Relaxed structures from a DFT study of one CO molecule in organosilicate glass (SiCOH) with two methyl groups to three Si (modelled as Si27C18O45H54)

They can include metastable forms, forms that only their symmetry keeps from distorting, and reference structures, such as a clean host or a free molecule. Many lattices were held, and may come from another functional. Learned potentials proposed many of the starting structures, and made any amorphous part.

A cell of the film with one added CO (19 C, 54 H, 46 O and 27 Si atoms), relaxed in r2SCAN+rVV10:
146
Lattice="12.1381 -0.1756 0.0355 -0.1779 12.2876 0.3125 0.0369 0.3095 12.2571" pbc="T T T"
O 1.095 7.441 0.277
H 10.772 5.254 0.352
C 4.393 10.596 0.411
H 3.895 9.619 0.459
O 1.928 11.929 0.592
H 9.19 3.122 0.715
H 5.394 10.494 0.84
C 9.795 2.23 0.903
O 4.192 1.049 0.974
O 7.099 4.603 1.04
Si 10.682 9.391 0.983
H 9.12 1.4 1.133
Si 5.6 1.786 1.208
O 4.621 6.827 1.201
O 11.76 10.594 1.23
H 8.667 10.772 1.212
C 11.287 5.295 1.316
H 8.283 9.045 1.259
Si 3.371 11.836 1.304
H 11.927 4.413 1.386
Si 0.108 7.016 1.509
C 9.006 9.8 1.586
O 6.709 0.686 1.671
H 10.397 2.424 1.797
O 11.203 8.069 1.755
H 10.524 5.234 2.101
O 5.54 2.945 2.35
Si 6.563 4.217 2.55
H 8.968 9.834 2.677
O 1.023 6.835 2.837
Si 4.927 6.794 2.779
O 3.191 11.467 2.874
O 6.486 10.597 3.079
O 5.706 5.442 3.174
O 5.865 8.059 3.162
Si 6.848 12.157 3.344
O 8.595 0.031 3.374
O 2.172 9.124 3.427
H 11.464 12.101 3.441
H 8.461 2.91 3.46
H 8.723 4.662 3.561
O 3.552 6.861 3.615
C 7.975 3.869 3.665
Si 2.1 7.546 3.796
H 11.019 10.457 3.884
H 0.939 1.321 4.037
Si 5.92 9.412 4.031
Si 3.005 10.374 4.034
O 6.109 0.395 4.253
C 11.096 11.481 4.262
H 2.444 2.169 4.403
H 0.919 3.063 4.39
H 10.942 5.898 4.421
O 4.442 9.816 4.551
C 1.379 2.104 4.657
H 7.64 3.871 4.704
H 10.816 7.632 4.745
Si 9.479 12.045 4.906
H 11.848 11.468 5.058
C 10.944 6.651 5.214
O 1.637 7.374 5.326
O 6.882 9.23 5.312
O 2.263 11.028 5.3
O 9.746 1.157 5.418
Si 5.877 0.376 5.876
H 10.079 6.47 5.86
O 8.886 10.866 5.86
H 7.416 2.219 5.989
H 10.191 4.116 6.018
O 4.303 0.198 6.173
Si 0.369 6.773 6.153
H 5.783 2.762 6.429
Si 1.199 1.8 6.466
Si 7.541 10.19 6.468
C 6.516 1.958 6.55
O 0.744 5.242 6.564
Si 2.771 11.616 6.746
Si 10.204 1.814 6.841
O 6.483 11.379 6.824
O 1.823 0.376 6.938
C 9.809 3.608 6.907
H 3.85 5.461 6.938
O 11.799 1.606 7.017
H 8.737 3.804 6.989
O 1.996 2.994 7.241
O 0.222 7.7 7.472
H 6.792 1.885 7.604
H 8.598 8.345 7.606
Si 1.707 4.529 7.676
H 10.308 4.047 7.779
H 2.22 9.506 7.832
H 3.973 9.741 7.751
C 3.296 5.437 7.883
C 7.93 9.153 7.922
C 3.018 10.246 7.941
O 9.415 1.021 8.018
H 3.119 6.471 8.199
H 7.019 8.702 8.324
H 3.929 4.955 8.638
H 8.428 9.715 8.716
O 0.833 4.511 9.05
H 9.694 6.942 8.967
H 3.014 10.605 8.974
O 4.782 1.999 9.09
Si 12.007 7.783 9.06
O 11.724 9.384 9.208
C 4.424 0.941 9.295
Si 9.381 0.399 9.51
H 7.202 4.19 9.548
H 6.902 11.855 9.542
H 10.798 5.714 9.609
C 10.561 6.783 9.616
O 10.049 11.297 9.808
O 1.197 7.611 9.892
H 6.244 7.673 10.07
H 7.137 0.999 10.286
H 2.16 1.943 10.291
H 8.022 5.556 10.318
C 7.469 12.352 10.337
Si 11.23 10.365 10.38
O 10.068 1.445 10.54
C 7.691 4.524 10.471
H 8.58 3.902 10.62
Si 0.998 4.088 10.609
H 10.267 7.068 10.632
H 3.282 3.271 10.667
C 2.302 2.842 10.898
O 0.294 11.474 10.932
C 6.122 7.918 11.13
O 11.672 3.428 11.16
O 3.377 7.19 11.194
H 5.887 8.983 11.208
H 7.446 11.71 11.225
Si 1.779 6.994 11.256
O 1.398 5.436 11.426
O 5.167 5.285 11.597
H 7.086 7.747 11.624
O 10.671 9.456 11.617
H 4.522 11.18 11.612
Si 10.917 2.114 11.745
H 2.319 2.544 11.949
Si 6.51 4.39 11.867
Si 4.81 6.862 11.866
O 6.091 2.817 12.078
O 12.056 1.07 12.25
Si 0.431 12.084 12.44

A cell of the film with one added CO (19 C, 54 H, 46 O and 27 Si atoms), relaxed in r2SCAN+rVV10:
146
Lattice="12.1381 -0.1756 0.0355 -0.1779 12.2876 0.3125 0.0369 0.3095 12.2571" pbc="T T T"
O 1.07 7.274 0.212
H 10.773 5.121 0.332
C 4.424 10.541 0.582
H 9.262 3.093 0.662
H 3.975 9.543 0.657
O 1.918 11.784 0.671
C 9.825 2.174 0.841
H 9.109 1.362 1.007
Si 10.641 9.293 1.015
H 5.429 10.498 1.009
O 4.12 0.995 1.071
O 7.1 4.501 1.129
O 4.673 6.83 1.25
Si 5.519 1.75 1.302
H 11.957 4.29 1.339
C 11.297 5.159 1.291
H 8.256 8.893 1.336
O 11.705 10.508 1.278
H 8.61 10.629 1.336
Si 3.341 11.765 1.425
Si 0.104 6.889 1.469
O 11.207 7.948 1.714
C 8.97 9.652 1.673
O 6.635 0.675 1.804
H 10.388 2.309 1.771
H 10.546 5.07 2.084
O 5.427 2.937 2.412
Si 6.519 4.15 2.632
O 1.036 6.728 2.788
Si 4.943 6.777 2.834
H 8.952 9.654 2.766
O 3.125 11.435 3.002
O 5.73 5.43 3.233
O 8.639 -0.013 3.343
O 5.848 8.056 3.259
O 6.423 10.625 3.292
H 8.473 2.847 3.361
O 2.139 9.042 3.387
H 11.47 11.82 3.541
Si 6.859 12.178 3.472
O 3.544 6.804 3.637
C 7.876 3.67 3.765
Si 2.075 7.465 3.769
H 8.539 4.523 3.949
H 0.669 1.303 3.995
H 10.909 10.248 4.088
Si 2.912 10.277 4.097
H 2.26 2.035 4.229
Si 5.85 9.386 4.168
H 0.811 3.045 4.309
H 10.851 5.95 4.385
C 11.043 11.29 4.396
O 6.296 0.525 4.451
C 1.216 2.058 4.562
O 4.345 9.734 4.641
H 7.474 3.346 4.729
H 10.744 7.672 4.771
Si 9.442 11.993 4.94
C 10.867 6.674 5.205
H 11.775 11.29 5.209
O 1.576 7.313 5.29
O 9.759 1.126 5.406
O 2.103 10.829 5.374
O 6.765 9.182 5.483
H 10.003 6.479 5.849
O 8.717 10.906 5.91
O 4.182 0.101 5.956
Si 5.774 0.361 5.993
H 10.098 4.116 6.053
Si 0.299 6.746 6.127
O 7.045 5.997 6.162
Si 1.138 1.806 6.385
H 5.669 2.757 6.488
O 0.635 5.2 6.519
Si 7.429 10.198 6.59
H 3.744 5.498 6.744
Si 2.67 11.575 6.722
Si 10.17 1.8 6.831
O 1.74 0.375 6.861
C 9.676 3.569 6.901
H 8.593 3.708 6.893
O 11.771 1.683 7.025
C 6.105 1.877 6.975
O 6.334 11.347 6.968
H 7.174 2.039 7.126
O 2.006 2.994 7.088
C 6.735 6.134 7.246
O 0.194 7.655 7.464
Si 1.672 4.506 7.576
C 3.238 5.466 7.717
H 8.602 8.413 7.712
H 3.739 9.627 7.737
H 10.079 4.016 7.817
O 9.414 0.962 8.001
H 5.638 1.78 7.962
H 3.046 6.497 8.033
C 7.926 9.209 8.044
C 3.003 10.37 8.064
H 2.087 9.846 8.348
H 3.922 5.011 8.444
H 7.057 8.745 8.517
H 8.455 9.805 8.791
O 0.861 4.433 8.986
H 9.715 6.858 9.013
H 3.391 10.872 8.957
Si 12.033 7.681 9.072
O 11.754 9.275 9.279
Si 9.435 0.352 9.499
H 7.159 4.131 9.627
H 10.823 5.609 9.613
C 10.593 6.679 9.643
H 6.976 11.736 9.644
O 1.251 7.466 9.846
O 10.104 11.247 9.78
H 2.099 1.755 10.05
H 6.306 7.558 10.112
H 7.179 0.977 10.231
H 3.347 3.006 10.202
H 8.059 5.428 10.421
Si 11.228 10.283 10.414
C 7.536 12.322 10.38
O 10.174 1.403 10.486
Si 1.122 3.958 10.519
C 2.399 2.644 10.617
C 7.673 4.413 10.553
H 8.524 3.736 10.678
H 10.32 6.951 10.668
O 0.304 11.357 10.992
O 11.821 3.329 11.163
Si 1.846 6.867 11.219
O 3.427 7.18 11.23
C 6.183 7.848 11.16
H 5.96 8.918 11.201
O 1.601 5.277 11.348
H 7.531 11.774 11.33
O 10.591 9.416 11.642
Si 10.999 2.047 11.724
H 2.588 2.347 11.652
O 5.178 5.245 11.683
H 7.142 7.684 11.665
H 4.543 11.095 11.774
Si 4.851 6.831 11.917
Si 6.493 4.312 11.955
O 6.026 2.751 12.162
O 12.088 0.977 12.279
Si 0.423 11.974 12.498

A cell of the film (18 C, 54 H, 45 O and 27 Si atoms), relaxed in r2SCAN+rVV10:
144
Lattice="12.1381 -0.1756 0.0355 -0.1779 12.2876 0.3125 0.0369 0.3095 12.2571" pbc="T T T"
H 10.8 5.154 0.304
C 4.421 10.582 0.55
H 9.272 3.134 0.648
H 3.96 9.589 0.616
O 1.924 11.833 0.653
C 9.841 2.219 0.824
O 4.139 1.036 1.044
H 9.131 1.404 1.004
Si 10.654 9.332 0.981
H 5.426 10.525 0.975
O 7.111 4.548 1.101
O 4.659 6.826 1.216
O 11.711 10.552 1.245
Si 5.533 1.8 1.275
H 11.981 4.328 1.318
C 11.322 5.197 1.264
H 8.276 8.909 1.323
H 8.611 10.648 1.306
Si 0.128 6.929 1.436
Si 3.35 11.81 1.402
C 8.985 9.677 1.648
H 10.417 2.361 1.745
O 11.23 7.988 1.675
O 6.66 0.742 1.785
H 10.569 5.112 2.055
O 5.429 2.993 2.378
Si 6.532 4.194 2.603
H 8.975 9.689 2.741
O 1.058 6.774 2.757
Si 4.953 6.811 2.796
O 3.139 11.483 2.981
O 5.763 5.483 3.215
O 5.851 8.108 3.175
O 6.43 10.674 3.222
O 8.66 0.01 3.318
H 8.461 2.855 3.335
O 2.168 9.085 3.353
Si 6.879 12.218 3.439
H 11.492 11.859 3.511
O 3.563 6.842 3.614
C 7.884 3.695 3.733
Si 2.096 7.509 3.74
H 8.57 4.532 3.903
H 0.678 1.359 3.96
Si 5.873 9.428 4.098
Si 2.939 10.317 4.071
H 10.941 10.285 4.062
H 2.284 2.062 4.189
H 0.853 3.097 4.277
O 6.322 0.542 4.431
H 10.888 5.961 4.35
C 11.07 11.329 4.368
C 1.241 2.102 4.526
O 4.378 9.777 4.602
H 7.481 3.389 4.702
H 10.782 7.69 4.702
Si 9.466 12.024 4.915
C 10.897 6.7 5.157
H 11.804 11.335 5.18
O 1.594 7.367 5.261
O 9.779 1.16 5.376
O 6.817 9.211 5.388
O 2.132 10.852 5.356
H 10.026 6.519 5.795
O 4.212 0.12 5.938
O 8.752 10.937 5.893
Si 5.806 0.361 5.974
H 10.147 4.148 6.003
Si 0.321 6.786 6.093
Si 1.163 1.847 6.349
H 5.72 2.749 6.497
O 0.672 5.243 6.483
Si 7.461 10.195 6.533
Si 2.692 11.607 6.702
O 1.763 0.415 6.824
Si 10.193 1.844 6.796
H 8.628 3.773 6.837
H 3.796 5.535 6.764
C 9.709 3.615 6.851
O 6.354 11.329 6.929
O 11.795 1.725 6.987
C 6.155 1.862 6.972
H 7.225 2.017 7.12
O 2.032 3.034 7.055
O 0.195 7.692 7.43
Si 1.697 4.543 7.548
H 8.74 8.471 7.621
C 3.263 5.498 7.721
H 3.737 9.66 7.745
H 10.114 4.063 7.766
O 9.439 1.017 7.975
H 5.692 1.757 7.96
H 3.064 6.528 8.038
C 7.949 9.151 7.953
C 3.014 10.42 8.061
H 7.102 8.549 8.291
H 2.092 9.915 8.362
H 3.926 5.039 8.464
H 8.336 9.728 8.796
O 0.866 4.464 8.946
H 3.416 10.932 8.942
H 9.722 6.909 9.017
Si 12.046 7.72 9.04
O 11.774 9.316 9.248
Si 9.444 0.384 9.463
H 7.213 4.223 9.593
H 10.837 5.651 9.587
C 10.612 6.722 9.628
H 6.982 11.776 9.569
O 10.118 11.283 9.736
O 1.267 7.501 9.807
H 2.099 1.787 10.018
H 6.303 7.7 10.101
H 7.183 0.991 10.2
H 3.345 3.038 10.177
C 7.54 12.34 10.324
H 8.147 5.457 10.45
Si 11.242 10.325 10.379
O 10.163 1.425 10.476
Si 1.118 3.991 10.481
C 7.722 4.452 10.537
C 2.395 2.676 10.587
H 8.546 3.741 10.648
H 10.361 6.989 10.66
O 0.315 11.401 10.963
O 11.812 3.364 11.116
Si 1.857 6.898 11.18
O 3.44 7.2 11.182
C 6.18 7.93 11.164
O 1.597 5.31 11.311
H 5.943 8.993 11.257
H 7.531 11.765 11.258
H 2.578 2.378 11.623
O 5.217 5.29 11.619
O 10.601 9.46 11.607
Si 10.999 2.085 11.696
H 7.143 7.753 11.656
H 4.541 11.146 11.744
Si 6.521 4.352 11.921
Si 4.862 6.866 11.879
O 6.043 2.797 12.133
O 12.098 1.022 12.247
O 1.129 7.619 12.433
Si 0.432 12.018 12.469

A cell of the film with one added CO (19 C, 54 H, 46 O and 27 Si atoms), relaxed in r2SCAN+rVV10:
146
Lattice="12.2926 -0.1886 -0.4651 -0.1906 12.2777 -0.1508 -0.4662 -0.141 12.1896" pbc="T T T"
O 5.143 8.953 -0.16
O 11.072 10.463 -0.247
O 10.478 2.592 0.001
Si 2.158 11.36 -0.037
Si 5.022 0.53 0.051
H 8.998 5.224 0.077
H 2.077 6.799 0.133
H 3.773 6.305 0.185
O 0.798 2.427 0.284
H 10.74 5.299 0.333
Si 3.601 8.726 0.287
H 8.745 12.101 0.33
O 3.558 0.067 0.561
O 5.455 3.66 0.614
Si 11.803 2.071 0.793
O 7.959 2.729 0.771
C 9.774 5.583 0.761
Si 9.628 7.391 0.943
O 7.135 10.233 0.979
Si 11.842 11.217 0.952
O 11.617 0.491 1.132
O 1.145 11.242 1.212
O 5.865 1.163 1.292
Si 6.482 2.679 1.416
O 8.117 7.81 1.413
H 9.65 5.052 1.707
O 3.444 8.95 1.877
O 10.664 8.012 2.062
Si 7.649 9.201 2.115
C 12.052 3.009 2.356
O 11.46 10.544 2.37
H -0.091 4.266 2.633
H 7.409 0.095 2.928
H 1.884 6.421 2.881
H 0.739 7.774 2.924
O 8.955 9.831 2.853
H 2.558 0.487 3.034
H 11.185 2.903 3.017
O 6.572 3.121 2.955
Si 10.518 9.368 2.978
H 3.548 3.43 3.062
O 6.477 8.959 3.177
H 0.64 2.819 3.352
C 1.624 7.348 3.406
Si 3.066 8.487 3.386
H 4.126 5.029 3.573
H 9.004 4.487 3.777
C 4.013 3.985 3.886
C 7.637 0.179 3.994
O 4.339 7.668 3.994
C 2.328 0.362 4.095
H 8.27 1.062 4.139
H 8.026 11.578 4.135
H 1.262 0.131 4.194
Si 5.655 3.269 4.308
O 2.776 9.826 4.257
O 6.747 6.632 4.359
H 1.353 7.073 4.431
Si 5.887 8.01 4.359
O 4.759 11.564 4.378
H 9.724 5.959 4.453
H 2.525 1.308 4.612
H 3.331 3.959 4.741
C 9.115 5.081 4.69
C 10.998 9.092 4.728
Si 3.176 11.336 4.717
Si 6.122 0.307 5.017
O 5.49 1.812 4.996
H 10.42 8.287 5.19
O 6.493 4.204 5.338
Si 7.444 5.524 5.325
H -0.23 9.036 5.269
H 10.822 10.007 5.305
H 9.661 4.473 5.419
C 5.955 8.855 5.979
H 5.326 9.747 5.952
H 6.969 9.165 6.241
O 2.981 11.429 6.326
O 6.529 -0.043 6.552
H 8.431 2.193 6.645
H 4.46 5.242 6.695
C 0.667 3.199 6.808
O 7.516 6.121 6.826
H 5.593 8.204 6.78
O -0.018 4.02 7.191
H 11.922 0.353 7.255
H 3.61 3.829 7.345
C 8.865 2.24 7.649
C 4.064 4.792 7.609
H 9.492 3.136 7.705
H 3.245 8.68 7.744
H 9.51 1.366 7.78
Si 3.186 11.118 7.899
H 3.275 5.444 8
H 1.588 9.252 7.978
Si 6.223 11.832 7.952
H -0.484 11.16 8.181
C 2.629 9.405 8.286
O 7.313 10.68 8.282
O 4.75 11.285 8.301
H 9.955 5.848 8.431
Si 7.587 6.469 8.41
O 6.423 3.391 8.455
C -0.316 -0.063 8.631
O 7.606 8.082 8.559
H 11.056 -0.101 8.741
O 2.539 -0.042 8.88
Si 7.512 2.281 8.901
Si 5.37 4.548 8.881
O 6.764 0.842 9.012
C 9.119 5.75 9.134
O 6.225 5.917 9.124
H 11.424 7.712 9.307
Si 7.704 9.5 9.307
H 9.001 4.691 9.377
H 2.702 9.193 9.356
Si 1.167 0.357 9.637
H 11.455 3.991 9.789
O 9.229 9.749 9.788
H 0.673 5.03 9.879
O 1.208 1.946 9.986
C 11.731 8.457 10.049
H 0.007 9.428 10.006
H 9.392 6.262 10.06
O 4.644 4.117 10.268
O 8.088 2.662 10.384
O 6.714 9.509 10.577
C 0.135 4.481 10.658
H 2.622 6.79 10.871
Si 10.251 9.138 10.895
O 0.889 11.803 10.885
H 9.208 -0.208 11.068
O 4.403 1.583 11.14
H 7.456 -0.109 11.226
Si 1.075 3.003 11.221
H 0.117 8.157 11.22
Si 4.142 3.172 11.455
H -0.053 5.173 11.485
O 5.118 11.384 11.474
C 8.398 0.172 11.697
O 2.57 3.421 11.719
O 9.475 7.956 11.7
Si 8.495 1.99 11.815
O 2.255 9.757 11.754
Si 5.796 9.949 11.81
C 2.613 6.904 11.96

A cell of the film with one added CO (19 C, 54 H, 46 O and 27 Si atoms), relaxed in r2SCAN+rVV10:
146
Lattice="12.2926 -0.1886 -0.4651 -0.1906 12.2777 -0.1508 -0.4662 -0.141 12.1896" pbc="T T T"
O 11.07 10.49 -0.253
O 5.144 8.976 -0.163
Si 5.022 0.554 0.046
O 10.483 2.615 -0.001
Si 2.16 11.385 -0.041
H 8.996 5.254 0.051
H 2.073 6.829 0.127
H 3.767 6.33 0.19
O 0.805 2.451 0.293
H 10.734 5.321 0.333
Si 3.602 8.75 0.283
H 8.748 12.128 0.326
O 3.559 0.09 0.561
O 5.454 3.683 0.603
C 9.764 5.608 0.748
Si 11.804 2.094 0.797
O 7.96 2.757 0.76
Si 9.621 7.415 0.934
Si 11.841 11.239 0.948
O 7.132 10.262 0.976
O 11.617 0.514 1.134
O 1.144 11.266 1.205
O 5.869 1.187 1.284
Si 6.484 2.704 1.405
O 8.112 7.836 1.404
H 9.623 5.073 1.689
O 3.446 8.976 1.874
O 10.658 8.032 2.055
Si 7.647 9.227 2.11
C 12.051 3.036 2.359
O 11.46 10.561 2.363
H -0.101 4.293 2.632
O 8.954 9.853 2.848
H 7.409 0.113 2.927
O 6.575 3.147 2.944
H 1.886 6.445 2.878
H 0.742 7.8 2.908
H 2.555 0.511 3.025
H 11.188 2.925 3.024
Si 10.517 9.387 2.971
H 3.544 3.451 3.064
O 6.475 8.986 3.172
H 0.644 2.854 3.352
C 1.623 7.375 3.398
Si 3.066 8.513 3.382
H 4.141 5.054 3.54
H 9.016 4.518 3.78
C 4.019 4.017 3.874
C 7.636 0.198 3.993
O 4.338 7.695 3.993
C 2.327 0.389 4.087
H 8.273 1.078 4.137
H 8.021 11.596 4.136
H 1.261 0.161 4.189
Si 5.658 3.296 4.298
O 2.774 9.854 4.251
O 6.749 6.66 4.354
H 1.345 7.105 4.423
Si 5.887 8.037 4.356
O 4.758 11.591 4.371
H 9.729 5.993 4.458
H 2.528 1.336 4.6
H 3.342 4.016 4.734
C 9.12 5.114 4.694
C 10.998 9.111 4.72
Si 3.175 11.363 4.71
Si 6.12 0.333 5.012
O 5.49 1.839 4.985
H 10.419 8.306 5.183
O 6.499 4.229 5.327
Si 7.445 5.553 5.321
H -0.23 9.054 5.261
H 10.823 10.025 5.298
H 9.665 4.508 5.426
H 5.324 9.775 5.946
C 5.954 8.883 5.975
H 6.967 9.195 6.238
O 2.981 11.46 6.319
O 6.521 -0.014 6.549
H 8.433 2.227 6.634
H 4.477 5.27 6.686
O 7.509 6.148 6.823
H 5.592 8.232 6.776
C 0.615 3.223 6.893
H 11.906 0.365 7.255
H 3.616 3.862 7.334
O 0.036 4.131 7.256
C 8.869 2.26 7.639
C 4.074 4.822 7.598
H 9.507 3.147 7.702
H 9.504 1.376 7.761
H 3.241 8.717 7.752
Si 3.179 11.155 7.894
Si 6.217 11.862 7.95
H 3.289 5.481 7.987
H 1.581 9.289 7.964
H -0.489 11.177 8.189
C 2.618 9.445 8.284
O 7.304 10.707 8.279
O 4.742 11.32 8.301
O 6.433 3.419 8.447
H 9.957 5.884 8.42
Si 7.587 6.498 8.406
C -0.326 -0.045 8.634
O 7.603 8.111 8.554
H 11.049 -0.085 8.748
O 2.53 0.001 8.867
Si 7.518 2.306 8.894
Si 5.376 4.572 8.874
O 6.766 0.87 9.009
C 9.123 5.779 9.123
O 6.229 5.941 9.125
H 11.422 7.743 9.297
Si 7.701 9.528 9.303
H 9.007 4.719 9.357
H 2.678 9.236 9.356
Si 1.159 0.387 9.632
O 9.228 9.778 9.781
H 11.423 4.02 9.852
H 0.631 5.04 9.867
O 1.189 1.975 9.985
C 11.729 8.483 10.043
H 0.008 9.455 10.006
H 9.396 6.285 10.053
O 4.646 4.136 10.256
O 8.1 2.688 10.374
O 6.716 9.533 10.575
C 0.121 4.507 10.676
H 2.626 6.81 10.87
Si 10.248 9.165 10.888
O 0.895 11.83 10.879
H 9.204 -0.185 11.06
O 4.397 1.604 11.133
H 7.453 -0.081 11.227
Si 1.07 3.03 11.224
H 0.111 8.178 11.214
Si 4.14 3.195 11.444
H -0.025 5.213 11.499
O 5.116 11.408 11.467
C 8.398 0.198 11.692
O 2.569 3.446 11.708
O 9.471 7.983 11.693
O 2.256 9.782 11.75
Si 8.5 2.016 11.808
Si 5.795 9.974 11.806
C 2.612 6.929 11.958

A cell of the film with one added CO (19 C, 54 H, 46 O and 27 Si atoms), relaxed in r2SCAN+rVV10:
146
Lattice="12.2926 -0.1886 -0.4651 -0.1906 12.2777 -0.1508 -0.4662 -0.141 12.1896" pbc="T T T"
C 3.064 7.055 -0.199
O 5.139 8.956 -0.175
O 11.072 10.496 -0.237
O 10.486 2.578 -0.033
H 8.984 5.241 0.046
Si 2.154 11.37 -0.01
Si 5.021 0.541 0.056
H 3.754 6.31 0.211
H 2.064 6.823 0.18
O 0.809 2.392 0.281
H 10.73 5.307 0.285
Si 3.605 8.734 0.303
H 8.745 12.094 0.321
O 3.556 0.083 0.571
O 5.485 3.671 0.62
C 9.77 5.591 0.724
Si 11.804 2.081 0.787
O 7.982 2.719 0.794
Si 9.627 7.398 0.925
O 7.128 10.231 0.977
Si 11.836 11.234 0.977
O 11.612 0.513 1.189
O 1.142 11.265 1.241
O 5.869 1.169 1.296
Si 6.498 2.679 1.426
O 8.116 7.809 1.398
H 9.653 5.054 1.668
O 3.48 8.963 1.896
O 10.662 8.01 2.048
Si 7.647 9.196 2.11
C 12.055 3.11 2.289
O 11.456 10.537 2.382
H 0.014 4.328 2.477
H 1.91 6.414 2.841
H 7.31 0.012 2.904
H 11.156 3.144 2.911
H 0.758 7.762 2.877
O 8.952 9.823 2.853
O 6.579 3.118 2.967
Si 10.515 9.355 2.981
H 2.522 0.497 3.083
H 3.534 3.416 3.075
O 6.475 8.946 3.17
H 0.583 2.904 3.363
C 1.636 7.333 3.37
Si 3.07 8.482 3.392
H 4.149 5.024 3.506
H 8.972 4.493 3.764
C 4.017 3.999 3.868
C 7.573 0.159 3.955
H 8.177 1.07 4.025
O 4.339 7.673 4.02
C 2.278 0.345 4.137
H 7.999 11.594 4.122
H 1.215 0.09 4.21
Si 5.648 3.272 4.31
O 2.745 9.812 4.266
O 6.747 6.627 4.372
H 1.346 7.047 4.386
Si 5.893 8.009 4.367
O 4.714 11.561 4.409
H 9.724 5.934 4.469
H 2.45 1.285 4.674
H 3.341 4.029 4.729
C 9.102 5.062 4.692
C 10.994 9.03 4.722
Si 3.134 11.317 4.746
C 10.816 0.398 4.904
Si 6.087 0.305 5.017
O 10.886 1.532 4.954
O 5.464 1.813 4.993
H 10.441 8.183 5.141
O 6.481 4.201 5.35
Si 7.438 5.517 5.339
H -0.227 9.004 5.257
H 10.783 9.912 5.333
H 9.643 4.424 5.398
H 5.356 9.761 5.949
C 5.98 8.866 5.978
H 6.999 9.172 6.229
O 2.936 11.391 6.355
O 6.525 -0.034 6.546
H 8.404 2.165 6.656
H 4.495 5.28 6.709
O 7.514 6.114 6.841
H 5.622 8.223 6.787
H 11.922 0.514 7.354
H 3.545 3.947 7.391
C 4.073 4.876 7.633
C 8.836 2.238 7.66
H 9.457 3.138 7.695
H 9.488 1.371 7.81
H 3.269 8.64 7.765
Si 3.187 11.077 7.922
Si 6.222 11.829 7.944
H 3.339 5.593 8.017
H 1.611 9.194 8.035
H -0.465 11.261 8.084
C 2.656 9.36 8.319
O 7.323 10.687 8.271
O 4.757 11.257 8.286
H 9.976 5.86 8.422
Si 7.606 6.474 8.422
O 6.39 3.39 8.464
O 7.625 8.088 8.566
C -0.301 -0.003 8.651
H 11.08 -0.109 8.787
O 2.555 -0.088 8.923
Si 7.482 2.283 8.91
Si 5.369 4.571 8.901
O 6.742 0.838 9.013
C 9.147 5.757 9.131
O 6.258 5.917 9.16
H 11.426 7.748 9.313
Si 7.711 9.513 9.305
H 9.031 4.698 9.37
H 2.754 9.15 9.388
Si 1.19 0.352 9.667
H 0.647 4.945 9.818
O 9.232 9.779 9.792
H 11.443 3.95 9.865
O 1.284 1.937 10.015
H 0.005 9.467 10.003
H 9.426 6.267 10.056
C 11.736 8.495 10.052
O 4.63 4.139 10.282
O 8.056 2.665 10.393
O 6.712 9.524 10.569
C 0.147 4.451 10.658
H 2.589 6.793 10.903
Si 10.255 9.171 10.9
O 0.875 11.799 10.911
H 9.193 -0.21 11.051
O 4.405 1.598 11.149
H 7.442 -0.109 11.228
Si 1.103 2.992 11.242
H 0.128 8.2 11.219
Si 4.151 3.188 11.473
H 0.016 5.194 11.451
O 5.11 11.391 11.478
C 8.389 0.168 11.69
O 9.476 7.982 11.692
Si 8.493 1.986 11.813
O 2.583 3.433 11.769
O 2.249 9.766 11.786
Si 5.792 9.954 11.804
